Relaxed structures from a DFT study of SiCl3CH2CHCH2 adsorbed on Co/Si-terminated CoSi(100)

They can include metastable forms and reference structures, such as a clean host or a free molecule. Learned potentials proposed many of the starting structures, and made any amorphous part.

A slab (C3Cl3Co48H5Si49), relaxed in rev-vdW-DF2 with the first 48 atoms held:
108
Lattice="12.4992 0 0 -3.1248 9.3744 0 0 0 25" pbc="T T F"
Co 0 2.219 6
Co 6.25 2.219 6
Co 3.125 5.344 6
Co 9.374 5.344 6
Co 0 8.469 6
Co 6.25 8.469 6
Si 0.983 0 6.055
Si 7.232 0 6.055
Si 4.107 3.125 6.055
Si 10.357 3.125 6.055
Si 0.983 6.25 6.055
Si 7.232 6.25 6.055
Si 4.687 0.58 6.874
Si 10.937 0.58 6.874
Co 2.468 1.562 6.929
Co 8.718 1.562 6.929
Si 1.562 3.704 6.874
Si 7.812 3.704 6.874
Co -0.657 4.687 6.929
Co 5.593 4.687 6.929
Si -1.562 6.829 6.874
Si 4.687 6.829 6.874
Co 2.468 7.812 6.929
Co 8.718 7.812 6.929
Co 4.687 2.468 8.21
Co 10.937 2.468 8.21
Co 1.562 5.593 8.21
Co 7.812 5.593 8.21
Co -1.562 8.718 8.21
Co 4.687 8.718 8.21
Si 0.58 1.562 8.264
Si 6.829 1.562 8.264
Si 3.704 4.687 8.264
Si 9.954 4.687 8.264
Si 0.58 7.812 8.264
Si 6.829 7.812 8.264
Co 5.344 0 9.139
Co 11.594 0 9.139
Si 3.125 0.983 9.084
Si 9.374 0.983 9.084
Co 2.219 3.125 9.139
Co 8.469 3.125 9.139
Si 0 4.107 9.084
Si 6.25 4.107 9.084
Co -0.906 6.25 9.139
Co 5.344 6.25 9.139
Si 3.125 7.232 9.084
Si 9.374 7.232 9.084
Co 0.016 2.217 10.424
Co 6.27 2.222 10.423
Co 3.14 5.338 10.428
Co 9.389 5.34 10.423
Co 0.01 8.481 10.43
Co 6.263 8.462 10.428
Si 0.982 0.009 10.504
Si 4.112 3.133 10.483
Si 10.362 3.115 10.492
Si 0.983 6.248 10.478
Si 7.236 6.252 10.486
Si 4.113 9.371 10.49
Si 4.703 0.567 11.297
Si 10.948 0.566 11.305
Co 8.745 1.53 11.315
Si 1.584 3.689 11.329
Si 7.835 3.692 11.293
Co -0.646 4.666 11.294
Co 5.605 4.677 11.327
Si -1.56 6.823 11.304
Si 4.703 6.811 11.325
Co 2.476 7.785 11.293
Co 8.734 7.785 11.311
Co 2.465 1.572 11.366
Co 4.735 2.472 12.577
Co 10.998 2.488 12.622
Co 1.593 5.601 12.593
Co 7.865 5.611 12.596
Co -1.52 8.733 12.62
Co 4.725 8.722 12.609
Si 6.868 1.531 12.846
Si 3.711 4.634 12.835
Si 9.981 4.675 12.838
Si 0.608 7.79 12.843
Si 6.844 7.768 12.849
Si 0.616 1.537 12.887
Co 8.476 3.065 13.399
Si 6.374 4.036 13.42
Si 0.064 4.084 13.418
Co -0.916 6.198 13.415
Si 3.181 7.188 13.425
Co 2.221 9.315 13.406
Co 8.453 9.316 13.409
Si 3.245 0.908 13.467
Si 9.473 0.93 13.474
Co 5.322 6.137 13.503
Si 9.463 7.192 13.477
Co 2.258 3.011 13.623
H 4.832 2.927 15.297
C 1.696 2.781 15.634
C 2.781 3.673 15.561
H 2.54 4.742 15.568
H 0.685 3.158 15.809
Cl 5.346 6.371 15.908
H 1.859 1.764 16.002
C 4.149 3.281 16.091
H 4.066 2.436 16.801
Si 5.105 4.586 17.005
Cl 6.988 3.886 17.408
Cl 4.184 5.169 18.74

A slab (C3Cl3Co48H5Si49), relaxed in rev-vdW-DF2 with the first 48 atoms held:
108
Lattice="12.4992 0 0 -3.1248 9.3744 0 0 0 25" pbc="T T F"
Co 0 2.219 6
Co 6.25 2.219 6
Co 3.125 5.344 6
Co 9.374 5.344 6
Co 0 8.469 6
Co 6.25 8.469 6
Si 0.983 0 6.055
Si 7.232 0 6.055
Si 4.107 3.125 6.055
Si 10.357 3.125 6.055
Si 0.983 6.25 6.055
Si 7.232 6.25 6.055
Si 4.687 0.58 6.874
Si 10.937 0.58 6.874
Co 2.468 1.562 6.929
Co 8.718 1.562 6.929
Si 1.562 3.704 6.874
Si 7.812 3.704 6.874
Co -0.657 4.687 6.929
Co 5.593 4.687 6.929
Si -1.562 6.829 6.874
Si 4.687 6.829 6.874
Co 2.468 7.812 6.929
Co 8.718 7.812 6.929
Co 4.687 2.468 8.21
Co 10.937 2.468 8.21
Co 1.562 5.593 8.21
Co 7.812 5.593 8.21
Co -1.562 8.718 8.21
Co 4.687 8.718 8.21
Si 0.58 1.562 8.264
Si 6.829 1.562 8.264
Si 3.704 4.687 8.264
Si 9.954 4.687 8.264
Si 0.58 7.812 8.264
Si 6.829 7.812 8.264
Co 5.344 0 9.139
Co 11.594 0 9.139
Si 3.125 0.983 9.084
Si 9.374 0.983 9.084
Co 2.219 3.125 9.139
Co 8.469 3.125 9.139
Si 0 4.107 9.084
Si 6.25 4.107 9.084
Co -0.906 6.25 9.139
Co 5.344 6.25 9.139
Si 3.125 7.232 9.084
Si 9.374 7.232 9.084
Co 0.014 2.221 10.429
Co 6.261 2.216 10.43
Co 3.14 5.337 10.427
Co 9.391 5.349 10.434
Co 0.019 8.46 10.421
Co 6.256 8.463 10.426
Si 0.987 0.008 10.472
Si 4.109 3.122 10.494
Si 10.361 3.125 10.491
Si 0.992 6.246 10.488
Si 7.232 6.248 10.489
Si 4.105 9.371 10.495
Si 4.693 0.566 11.305
Si 10.947 0.568 11.315
Co 2.485 1.532 11.306
Co 8.726 1.543 11.302
Si 1.577 3.689 11.303
Si 7.817 3.695 11.31
Co -0.646 4.678 11.339
Co 5.611 4.662 11.317
Si -1.528 6.82 11.299
Si 4.693 6.818 11.306
Co 2.493 7.783 11.312
Co 8.711 7.825 11.319
Co 10.974 2.45 12.609
Co 4.723 2.483 12.614
Co 1.605 5.604 12.606
Co 7.852 5.615 12.614
Co -1.523 8.737 12.574
Co 4.737 8.745 12.628
Si 0.595 1.502 12.828
Si 9.984 4.636 12.825
Si 3.725 4.661 12.85
Si 0.596 7.779 12.823
Si 6.843 7.785 12.823
Si 6.844 1.549 12.852
Si 9.435 0.951 13.442
Co 2.198 3.054 13.413
Co 8.458 3.07 13.437
Co 5.33 6.197 13.417
Si 9.469 7.166 13.362
Co 2.199 9.313 13.411
Si 3.212 0.929 13.471
Si 0.098 4.031 13.456
Si 6.337 4.069 13.483
Co -0.929 6.17 13.499
Si 3.215 7.189 13.478
Co 8.459 9.237 13.624
C 11.237 0.328 15.583
H 7.898 6.677 15.576
C 9.001 8.598 15.584
H 11.628 1.339 15.724
H -2.433 8.84 15.662
Cl -0.698 6.47 15.858
H 10.223 0.178 15.973
C 8.577 7.27 16.218
Cl 9.465 4.157 16.533
Si 9.95 6.133 16.798
H 8.011 7.472 17.148
Cl -2.149 6.453 18.787

A slab (C3Cl3Co48H5Si49), relaxed in rev-vdW-DF2 with the first 48 atoms held:
108
Lattice="12.4992 0 0 -3.1248 9.3744 0 0 0 25" pbc="T T F"
Co 0 2.219 6
Co 6.25 2.219 6
Co 3.125 5.344 6
Co 9.374 5.344 6
Co 0 8.469 6
Co 6.25 8.469 6
Si 0.983 0 6.055
Si 7.232 0 6.055
Si 4.107 3.125 6.055
Si 10.357 3.125 6.055
Si 0.983 6.25 6.055
Si 7.232 6.25 6.055
Si 4.687 0.58 6.874
Si 10.937 0.58 6.874
Co 2.468 1.562 6.929
Co 8.718 1.562 6.929
Si 1.562 3.704 6.874
Si 7.812 3.704 6.874
Co -0.657 4.687 6.929
Co 5.593 4.687 6.929
Si -1.562 6.829 6.874
Si 4.687 6.829 6.874
Co 2.468 7.812 6.929
Co 8.718 7.812 6.929
Co 4.687 2.468 8.21
Co 10.937 2.468 8.21
Co 1.562 5.593 8.21
Co 7.812 5.593 8.21
Co -1.562 8.718 8.21
Co 4.687 8.718 8.21
Si 0.58 1.562 8.264
Si 6.829 1.562 8.264
Si 3.704 4.687 8.264
Si 9.954 4.687 8.264
Si 0.58 7.812 8.264
Si 6.829 7.812 8.264
Co 5.344 0 9.139
Co 11.594 0 9.139
Si 3.125 0.983 9.084
Si 9.374 0.983 9.084
Co 2.219 3.125 9.139
Co 8.469 3.125 9.139
Si 0 4.107 9.084
Si 6.25 4.107 9.084
Co -0.906 6.25 9.139
Co 5.344 6.25 9.139
Si 3.125 7.232 9.084
Si 9.374 7.232 9.084
Co 0.013 2.215 10.425
Co 6.267 2.225 10.425
Co 3.141 5.338 10.427
Co 9.39 5.338 10.423
Co 0.012 8.479 10.432
Co 6.261 8.461 10.425
Si 0.984 0.003 10.498
Si 4.11 3.134 10.493
Si 10.36 3.119 10.492
Si 0.985 6.245 10.484
Si 7.235 6.248 10.486
Si 4.112 9.373 10.486
Si 4.707 0.57 11.292
Si 10.943 0.566 11.3
Co 8.739 1.532 11.312
Si 1.583 3.69 11.329
Si 7.831 3.692 11.297
Co -0.644 4.665 11.299
Co 5.601 4.677 11.338
Si -1.558 6.822 11.305
Si 4.702 6.811 11.322
Co 2.479 7.782 11.296
Co 8.738 7.785 11.306
Co 2.469 1.571 11.354
Co 4.739 2.474 12.598
Co 10.988 2.486 12.618
Co 1.601 5.59 12.601
Co 7.863 5.609 12.595
Co -1.518 8.737 12.618
Co 4.723 8.732 12.601
Si 0.602 1.536 12.834
Si 9.981 4.676 12.84
Si 0.612 7.779 12.845
Si 6.846 7.78 12.819
Si 6.867 1.533 12.852
Si 3.716 4.633 12.868
Si 3.24 0.91 13.441
Co 8.473 3.066 13.403
Si 6.366 4.037 13.441
Si 0.053 4.084 13.437
Co -0.916 6.2 13.419
Si 3.196 7.187 13.424
Co 2.217 9.313 13.4
Co 8.451 9.316 13.403
Si 9.469 0.93 13.473
Co 5.334 6.159 13.502
Si 9.463 7.195 13.474
Co 2.226 3.015 13.624
C 1.916 2.25 15.556
H 4.616 3.524 15.557
C 2.419 3.566 15.632
H 0.846 2.058 15.665
H 1.696 4.373 15.773
Cl 5.739 6.44 15.838
H 2.546 1.426 15.91
C 3.795 3.805 16.242
Cl 2.55 6.801 16.739
Si 4.157 5.527 16.871
H 3.916 3.163 17.135
Cl 4.777 5.483 18.828

A slab (C3Cl3Co48H5Si49), relaxed in rev-vdW-DF2 with the first 48 atoms held:
108
Lattice="12.4992 0 0 -3.1248 9.3744 0 0 0 25" pbc="T T F"
Co 0 2.219 6
Co 6.25 2.219 6
Co 3.125 5.344 6
Co 9.374 5.344 6
Co 0 8.469 6
Co 6.25 8.469 6
Si 0.983 0 6.055
Si 7.232 0 6.055
Si 4.107 3.125 6.055
Si 10.357 3.125 6.055
Si 0.983 6.25 6.055
Si 7.232 6.25 6.055
Si 4.687 0.58 6.874
Si 10.937 0.58 6.874
Co 2.468 1.562 6.929
Co 8.718 1.562 6.929
Si 1.562 3.704 6.874
Si 7.812 3.704 6.874
Co -0.657 4.687 6.929
Co 5.593 4.687 6.929
Si -1.562 6.829 6.874
Si 4.687 6.829 6.874
Co 2.468 7.812 6.929
Co 8.718 7.812 6.929
Co 4.687 2.468 8.21
Co 10.937 2.468 8.21
Co 1.562 5.593 8.21
Co 7.812 5.593 8.21
Co -1.562 8.718 8.21
Co 4.687 8.718 8.21
Si 0.58 1.562 8.264
Si 6.829 1.562 8.264
Si 3.704 4.687 8.264
Si 9.954 4.687 8.264
Si 0.58 7.812 8.264
Si 6.829 7.812 8.264
Co 5.344 0 9.139
Co 11.594 0 9.139
Si 3.125 0.983 9.084
Si 9.374 0.983 9.084
Co 2.219 3.125 9.139
Co 8.469 3.125 9.139
Si 0 4.107 9.084
Si 6.25 4.107 9.084
Co -0.906 6.25 9.139
Co 5.344 6.25 9.139
Si 3.125 7.232 9.084
Si 9.374 7.232 9.084
Co 0.023 2.215 10.425
Co 6.263 2.215 10.426
Co 3.138 5.329 10.425
Co 9.393 5.348 10.427
Co 0.017 8.458 10.418
Co 6.256 8.476 10.43
Si 0.989 0.009 10.468
Si 7.232 0.006 10.506
Si 4.108 3.116 10.497
Si 10.37 3.123 10.485
Si 0.991 6.24 10.491
Si 7.232 6.254 10.476
Si 4.697 0.567 11.299
Si 10.955 0.565 11.32
Co 2.486 1.533 11.307
Co 8.721 1.568 11.344
Si 1.568 3.685 11.314
Si 7.821 3.694 11.316
Co -0.645 4.693 11.342
Co 5.608 4.66 11.305
Si -1.538 6.817 11.296
Si 4.688 6.817 11.302
Co 2.493 7.778 11.306
Co 8.709 7.824 11.315
Co 10.993 2.448 12.595
Co 4.734 2.478 12.622
Co 1.589 5.596 12.615
Co 7.85 5.621 12.585
Co -1.542 8.706 12.559
Co 4.731 8.736 12.636
Si 0.592 1.493 12.839
Si 9.996 4.637 12.77
Si 3.713 4.655 12.841
Si 0.578 7.762 12.795
Si 6.838 7.781 12.824
Si 6.862 1.546 12.901
Co 2.191 3.047 13.424
Si 6.33 4.071 13.443
Co 5.33 6.184 13.412
Si 9.435 7.155 13.383
Co 2.188 9.3 13.398
Si 3.205 0.913 13.455
Si 9.454 0.941 13.46
Co 8.5 3.074 13.515
Si 0.079 4.028 13.507
Si 3.208 7.174 13.469
Co 8.468 9.199 13.638
Co -0.979 6.144 13.687
Cl 8.936 3.81 15.612
Cl -0.207 7.208 15.64
C 9.182 8.445 15.571
H -2.308 8.868 15.606
C 11.239 0.002 15.651
Si 10.445 5.731 15.673
H 11.464 1.045 15.894
H 8.104 6.591 16.001
H 7.137 9.024 15.998
C 9.097 7.04 16.172
H 9.213 7.151 17.267
Cl -1.268 4.831 17.4
